Relaxed structures from a DFT study of interstitial O near the interface of amorphous Al2O3 on amorphous InGa3Zn2O8

They can include metastable forms and reference structures, such as a clean host or a free molecule. Learned potentials proposed many of the starting structures, and made any amorphous part.

A periodic cell (Al52Ga30In10O159Zn20, charge -2), relaxed in HSE06:
271
Lattice="11 0 0 0 11 0 0 0 25.3497" pbc="T T T"
Al 0.364 0.819 0.039
Ga 8.261 3.803 0.143
O 7.879 9.269 0.312
O 0.283 9.881 0.303
In 2.471 3.912 0.403
Zn 3.453 0.719 0.645
O 5.55 7.22 0.716
Zn 8.171 0.833 0.878
Ga 5.497 5.247 0.942
Ga 9.585 9.092 0.886
Ga 3.414 7.33 0.982
O 5.701 3.226 1.202
O 8.913 5.326 1.225
O 3.642 5.47 1.162
In 10.918 6.176 1.192
O 1.495 7.688 1.177
O 8.877 2.74 1.629
O 2.965 2.338 1.691
Zn 10.843 2.909 1.699
O 3.252 10.161 1.759
O 0.438 1.055 1.889
Zn 1.439 9.598 1.883
O 6.531 0.473 2.067
O 9.11 10.505 2.22
O 9.876 7.763 2.319
O 0.664 4.511 2.378
Ga 6.028 2.113 2.581
Zn 8.289 6.449 2.728
O 5.963 5.531 2.783
O 3.9 7.843 2.764
O 7.237 8.004 3.124
Ga 10.385 0.353 3.227
Zn 8.544 3.783 3.188
Ga 5.594 7.31 3.292
In 7.307 10.029 3.331
Ga 2.789 2.018 3.45
Ga 3.829 9.905 3.457
O 0.429 9.785 3.632
O 4.64 2.536 3.85
Zn 4.738 4.571 3.864
O 7.238 2.498 3.974
O 0.959 6.748 3.975
Ga 10.69 8.061 3.959
Ga 1.241 4.845 4.089
O 2.861 0.378 4.181
O 8.671 5.278 4.302
Zn 2.81 7.161 4.32
O 5.435 9.816 4.322
O 10.038 1.77 4.38
O 1.759 2.985 4.581
O 3.103 5.228 4.681
O 2.99 8.938 5.045
O 8.544 10.668 4.955
O 5.157 7.256 5.143
Ga 8.3 1.528 5.195
Zn 1.618 10.324 5.153
Ga 5.504 2.486 5.531
O 5.886 4.301 5.609
O 10.005 8.024 5.638
O 0.519 4.706 5.844
Zn 10.695 2.921 5.877
Ga 4.671 8.891 5.935
O 6.657 1.212 6.162
In 7.797 4.994 6.192
Zn 4.798 5.885 6.395
O 8.744 2.885 6.502
In 2.45 3.874 6.505
Zn 10.734 6.348 6.584
O 4.068 2.474 6.726
In 9.086 9.582 6.68
O 0.552 10.308 6.706
O 4.567 10.458 6.975
O 7.074 9.182 7.236
Ga 6.331 10.847 7.391
O 0.969 2.488 7.46
O 9.165 5.745 7.469
O 1.298 7.084 7.501
O 3.618 5.117 7.732
O 6.293 6.029 7.657
Zn 1.481 0.61 7.775
O 4.215 8.066 7.782
Ga 0.828 8.774 7.796
O 8.829 0.268 8.095
Ga 4.445 1.94 8.431
In 8.037 2.241 8.473
O 10.085 8.877 8.482
Ga 3.867 9.797 8.64
O 6.122 1.187 8.719
Zn 2.862 6.722 8.698
In 6.161 7.838 8.779
O 3.158 0.745 8.86
Ga 5.431 4.852 8.936
O 2.034 9.553 8.893
O 7.109 4.007 9.067
Ga 0.37 2.757 9.221
Zn 8.764 5.144 9.236
O 9.651 3.235 9.537
O 4.47 3.316 9.64
O 5.477 9.722 9.626
O 0.256 0.884 9.692
Ga 9.588 10.959 9.793
O 1.593 3.971 9.868
Ga 9.479 7.935 9.933
O 4.86 6.31 9.978
O 7.762 7.34 9.98
Zn 1.949 0.067 10.355
O 10.042 6.257 10.372
Zn 6.306 0.262 10.563
O 8.228 1.036 10.577
O 2.08 6.923 10.624
Ga 3.077 3.362 10.835
O 9.782 9.497 10.999
In 0.704 5.416 11.207
O 2.996 9.797 11.319
O 2.446 1.751 11.496
In 9.173 2.615 11.696
Zn 7.844 6.329 11.749
Ga 4.46 6.369 11.782
Ga 2.207 8.282 11.892
O 3.591 4.665 12.046
O 5.346 1.022 12.077
O 10.968 3.585 12.086
O 8.183 4.465 12.137
O 6.09 6.923 12.433
Zn 3.724 0.121 12.528
O 10.326 1.058 12.818
Ga 1.107 1.513 12.811
Ga 9.867 9.122 12.863
O 3.508 7.477 12.975
O 8.513 7.859 12.964
O 0.638 8.342 12.978
O 0.69 5.673 13.296
Ga 6.22 1.846 13.431
O 2.034 0.048 13.508
O 8.062 2.113 13.61
Ga 6.766 8.244 13.584
O 6.015 3.654 13.692
Zn 4.145 4.135 13.782
Al 7.837 4.104 13.831
O 6.582 10.041 13.802
Al 0.18 4.089 13.867
O 1.41 2.807 14.008
Al 0.743 7.093 14.278
O 9.722 10.029 14.455
Ga 9.468 0.947 14.588
O 9.543 4.064 14.592
O 7.503 5.616 14.793
Al 3.791 7.522 14.831
O 4.232 5.719 15.011
O 5.539 1.357 15.129
O 5.796 7.617 15.117
O 3.495 9.323 15.089
Al 2.124 10.481 15.153
O 2.135 6.846 15.267
O 10.362 7.285 15.311
Al 6.507 10.839 15.346
O 3.343 3.454 15.51
Al 5.897 5.809 15.651
Al 8.808 6.49 15.71
O 10.586 1.953 15.834
Al 1.533 2.547 15.792
O 0.877 4.333 15.799
Al 2.571 5.162 15.847
O 8.089 0.415 15.9
O 2.355 0.994 16.012
Al 10.005 8.991 15.966
O 0.778 9.63 15.95
O 8.3 8.199 16.061
Al 4.839 2.709 16.177
Al 9.835 3.58 16.377
O 5.863 4.142 16.49
O 5.828 9.783 16.547
Al 6.681 8.212 16.796
Al 4.168 9.344 16.773
O 8.16 2.905 16.949
O 9.045 5.204 16.928
O 4.093 7.631 17.011
O 6.739 6.374 17.205
Al 7.381 4.455 17.379
Al 8.024 1.241 17.483
O 2.643 5.318 17.594
O 2.961 10.212 17.56
O 4.388 1.967 17.661
O 1.639 2.61 17.725
Al 1.22 9.635 17.688
Al 2.774 1.041 17.886
O 10.241 9.128 17.893
O 10.424 3.49 18.171
Al 2.921 6.989 18.153
O 1.468 7.99 18.222
O 6.622 0.67 18.332
Al 1.272 4.352 18.334
O 9.506 0.844 18.357
O 1.027 0.239 18.467
Al 0.039 1.816 18.474
O 0.203 5.744 18.531
O 6.969 8.513 18.521
Al 9.569 5.073 18.976
Al 7.358 6.821 19.001
Al 10.861 7.436 18.966
O 7.609 4.812 19.1
O 9.111 6.883 19.11
Al 5.254 1.548 19.196
Al 9.561 10.261 19.172
O 3.438 0.946 19.631
O 4.751 9.342 19.555
Al 6.484 9.943 19.631
O 3.516 6.797 19.774
O 1.925 4.252 20.066
O 6.044 6.444 20.149
O 8.147 10.285 20.14
O 0.566 1.85 20.19
O 6.05 2.898 20.157
Al 1.132 0.093 20.376
O 10.724 10.01 20.415
O 5.7 0.455 20.609
Al 6.204 4.672 20.578
Al 5.032 7.886 20.614
O 2.271 9.713 20.566
O 9.888 4.674 20.687
O 0.376 7.378 20.654
Al 3.911 10.511 20.651
Al 3.023 5.484 20.815
Al 1.353 2.992 21.216
O 6.467 8.896 21.3
O 4.415 4.568 21.376
Al 1.892 8.103 21.5
Al 6.607 1.772 21.581
Al 0.183 5.761 21.57
O 3.751 8.185 21.875
Al 7.941 9.863 21.899
O 8.245 2.438 22.038
O 7.265 4.926 22.043
O 1.946 6.21 21.984
O 0.979 0.291 22.184
O 2.696 2.374 22.228
Al 8.921 4.173 22.16
Al 10.639 9.924 22.239
O 0.535 3.946 22.409
O 9.208 8.681 22.427
O 9.311 0.036 22.477
O 3.908 10.897 22.492
Al 4.106 3.367 22.65
O 6.946 0.226 22.835
O 5.591 2.499 22.837
O 9.935 5.921 22.819
Al 2.425 0.738 23.004
O 0.919 8.761 22.966
O 5.061 6.41 23.401
Al 8.562 1.283 23.47
Al 6.617 5.768 23.455
Al 9.301 7.356 23.52
Al 4.274 7.916 23.503
Al 5.357 10.822 23.559
O 9.338 3.803 23.968
Al 0.077 4.039 24.078
O 7.634 7.08 24.053
O 5.472 9.13 24.099
O 4.018 3.539 24.403
O 2.941 8.058 24.641
O 2.005 0.582 24.674
Al 5.656 2.588 24.741
Al 1.095 8.39 24.733
O 7.435 2.116 24.782
O 4.995 0.906 24.886
O 9.668 0.895 24.876
O 6.632 4.661 24.858
O 0.969 5.248 24.986
O 10.33 7.688 24.953
Al 6.657 8.205 25.07
O 0.628 2.727 25.177

A periodic cell (Al52Ga30In10O159Zn20, charge +2), relaxed in HSE06:
271
Lattice="11 0 0 0 11 0 0 0 25.3497" pbc="T T T"
O 7.84 9.334 0.194
Ga 8.389 3.905 0.277
O 0.302 9.905 0.261
Zn 7.195 0.234 0.399
In 2.52 3.815 0.411
Zn 3.719 0.604 0.591
O 5.555 7.039 0.628
Ga 5.505 5.149 1.026
Ga 9.591 9.116 0.961
O 8.933 5.505 1.104
Ga 3.349 7.233 1.06
O 5.785 3.166 1.233
O 3.645 5.375 1.163
O 1.488 7.729 1.227
In 10.978 6.168 1.264
O 3.069 2.217 1.626
O 9.028 2.869 1.651
Zn 10.95 2.856 1.744
O 3.346 10.049 1.662
O 0.381 0.975 1.773
Zn 1.472 9.765 1.899
O 6.239 0.323 2.093
O 9.018 10.5 2.151
O 0.797 4.468 2.317
O 9.869 7.776 2.329
Ga 6.05 2.043 2.633
O 5.981 5.487 2.82
Zn 8.31 6.399 2.778
O 3.938 7.757 2.762
O 7.195 8 2.865
Ga 10.29 0.351 3.173
Zn 8.681 3.631 3.346
Ga 2.862 1.981 3.417
Ga 5.625 7.269 3.359
Ga 3.887 9.831 3.402
In 7.311 9.999 3.377
O 0.407 9.819 3.594
O 7.298 2.368 3.929
O 4.674 2.501 3.87
O 0.955 6.705 3.873
O 2.877 0.3 4.046
Zn 4.787 4.539 3.961
Ga 10.73 8.07 3.953
Ga 1.299 4.797 4.068
O 10.013 1.817 4.304
O 8.663 5.237 4.307
Zn 2.787 7.129 4.34
O 5.465 9.716 4.322
O 1.812 2.948 4.524
O 3.124 5.221 4.694
O 8.624 10.634 4.915
O 3.02 8.901 5.001
Zn 1.656 10.312 5.117
Ga 8.304 1.467 5.233
O 5.243 7.211 5.175
Ga 5.471 2.407 5.592
O 5.905 4.212 5.643
O 10.027 7.997 5.616
O 0.531 4.672 5.793
Zn 10.67 2.913 5.893
Ga 4.682 8.849 5.952
O 6.649 1.124 6.14
In 7.787 4.977 6.222
Zn 4.795 5.86 6.425
O 8.736 2.839 6.495
In 2.437 3.848 6.517
Zn 10.754 6.315 6.576
O 4.02 2.411 6.737
In 9.083 9.528 6.681
O 0.623 10.289 6.687
O 4.556 10.434 6.966
O 7.068 9.135 7.204
O 0.949 2.479 7.444
Ga 6.322 10.794 7.432
O 9.196 5.699 7.46
O 1.324 7.063 7.461
Zn 1.497 0.616 7.746
O 3.618 5.077 7.731
O 6.312 5.983 7.655
O 4.234 8.03 7.751
Ga 0.86 8.755 7.782
O 8.801 0.229 8.069
Ga 4.421 1.906 8.452
In 8.02 2.213 8.475
O 10.107 8.857 8.456
Ga 3.858 9.765 8.628
O 6.107 1.173 8.71
Zn 2.877 6.704 8.674
In 6.171 7.803 8.772
O 3.132 0.71 8.873
Ga 5.449 4.816 8.949
O 2.053 9.467 8.939
O 7.123 3.983 9.1
Ga 0.36 2.74 9.217
Zn 8.782 5.123 9.234
O 9.635 3.203 9.52
O 4.477 3.291 9.646
O 5.486 9.707 9.588
O 0.242 0.866 9.68
O 1.597 3.964 9.825
Ga 9.577 10.934 9.763
O 4.858 6.293 9.948
Ga 9.495 7.907 9.899
O 7.78 7.301 9.963
Zn 1.905 0.029 10.345
O 10.079 6.241 10.345
Zn 6.273 0.246 10.569
O 8.205 1.001 10.558
O 2.148 6.919 10.648
Ga 3.071 3.363 10.812
O 9.782 9.475 10.969
In 0.752 5.426 11.156
O 2.962 9.83 11.37
O 2.424 1.782 11.52
In 9.109 2.599 11.642
Zn 7.806 6.32 11.735
Ga 4.394 6.385 11.735
Ga 2.185 8.305 11.902
O 10.968 3.538 11.979
O 3.533 4.68 12.032
O 5.309 1.046 12.066
O 8.218 4.471 12.164
O 6.041 6.926 12.397
Zn 3.643 0.215 12.52
O 10.273 1.135 12.834
Ga 1.051 1.613 12.794
Ga 9.832 9.104 12.815
O 3.47 7.474 12.984
O 8.474 7.855 12.96
O 0.615 8.337 12.998
O 0.607 5.649 13.281
Ga 6.175 1.886 13.406
O 1.934 0.135 13.515
Ga 6.712 8.265 13.507
O 8.015 2.129 13.635
O 5.99 3.694 13.689
Al 0.025 4.065 13.684
Al 7.815 4.104 13.84
Zn 4.12 4.163 13.753
O 6.564 10.055 13.779
O 1.255 2.878 14.093
Al 0.697 7.061 14.266
O 9.693 10.052 14.393
Ga 9.429 0.973 14.569
O 9.535 4.044 14.625
O 7.503 5.625 14.807
Al 3.725 7.511 14.8
O 4.204 5.725 15.019
O 5.523 1.389 15.122
O 5.762 7.643 15.077
O 3.323 9.318 15.075
Al 1.975 10.508 15.119
O 2.082 6.791 15.278
O 10.326 7.307 15.315
Al 6.484 10.873 15.302
O 3.31 3.433 15.488
Al 5.879 5.82 15.61
Al 8.768 6.526 15.738
Al 1.454 2.513 15.848
O 8.068 0.394 15.934
O 10.531 1.91 15.923
Al 2.571 5.118 15.856
Al 9.948 9.026 15.865
O 0.659 9.705 16.047
O 2.315 0.962 16.059
O 8.282 8.254 16.104
Al 4.822 2.73 16.161
O 0.876 4.281 16.152
Al 9.85 3.58 16.402
O 5.842 4.165 16.482
O 5.735 9.854 16.504
Al 6.581 8.253 16.699
Al 4.064 9.412 16.68
O 8.133 2.905 17.016
O 9.021 5.211 16.951
O 4.095 7.706 17.001
O 6.71 6.425 17.169
Al 7.347 4.464 17.369
Al 8.045 1.233 17.491
O 2.708 5.308 17.599
O 4.424 1.99 17.68
O 2.966 10.227 17.692
O 1.621 2.526 17.816
Al 1.181 9.668 17.771
Al 2.804 1.065 17.908
Al 2.89 6.992 18.046
O 10.389 3.503 18.22
Al 1.211 4.368 18.16
O 1.486 8.009 18.225
O 10.296 9.157 18.173
O 6.626 0.634 18.409
O 6.847 8.583 18.438
O 9.42 0.843 18.54
O 0.21 5.811 18.508
Al 0.006 1.833 18.556
O 0.947 0.208 18.651
Al 9.568 5.154 18.887
Al 7.331 6.904 18.906
Al 10.837 7.496 18.933
O 9.075 6.947 19.042
O 7.528 4.93 19.084
Al 5.258 1.617 19.248
Al 6.497 10.094 19.371
Al 9.57 10.268 19.369
O 3.568 0.951 19.666
O 3.52 6.787 19.686
O 4.914 9.409 19.899
O 1.878 4.274 19.996
O 6.172 2.988 20.061
O 6.116 6.636 20.235
O 8.053 9.943 20.222
O 0.52 1.911 20.279
Al 1.001 0.171 20.509
Al 6.27 4.796 20.51
Al 4.771 7.759 20.506
O 9.89 4.848 20.608
O 2.149 9.741 20.612
Al 2.983 5.449 20.701
O 0.266 7.544 20.674
Al 3.761 10.509 20.688
O 5.949 0.578 20.791
O 10.44 10.392 20.887
Al 1.33 3.101 21.208
O 4.457 4.583 21.234
Al 6.944 2.002 21.361
Al 0.135 5.885 21.487
Al 1.776 8.168 21.552
O 8.545 2.568 21.89
O 1.911 6.251 21.867
O 3.704 8.139 21.904
O 7.307 4.894 22.023
Al 8.018 9.894 21.966
Al 9.072 4.344 22.112
O 6.522 8.869 22.141
O 1.118 0.436 22.279
O 2.722 2.588 22.253
O 3.927 0.11 22.387
O 0.393 4.01 22.369
Al 4.239 3.456 22.606
O 7.52 0.448 22.714
O 5.731 2.397 22.709
Al 10.795 10.244 22.717
O 9.869 6.045 22.766
Al 5.569 0.526 22.945
O 9.291 9.114 22.857
Al 2.538 0.958 23.051
O 0.958 8.843 23.072
O 5.931 9.596 23.193
O 5.035 6.119 23.309
Al 8.76 1.72 23.502
Al 6.667 5.683 23.47
Al 4.13 7.539 23.479
Al 9.335 7.474 23.59
O 10.13 0.612 23.922
O 9.361 3.675 23.969
Al 0.126 3.986 24.086
O 7.667 7.033 24.051
O 5.409 8.764 24.164
O 4.165 3.432 24.373
O 2.9 7.816 24.649
O 2.198 0.599 24.696
O 5.327 0.845 24.73
Al 5.828 2.67 24.807
O 6.698 4.512 24.835
Al 1.113 8.361 24.824
O 7.611 2.013 24.855
O 0.995 5.186 24.995
O 10.345 7.701 25.014
O 0.649 2.636 25.106
Al 6.755 8.014 25.217
Al 0.496 0.781 25.274
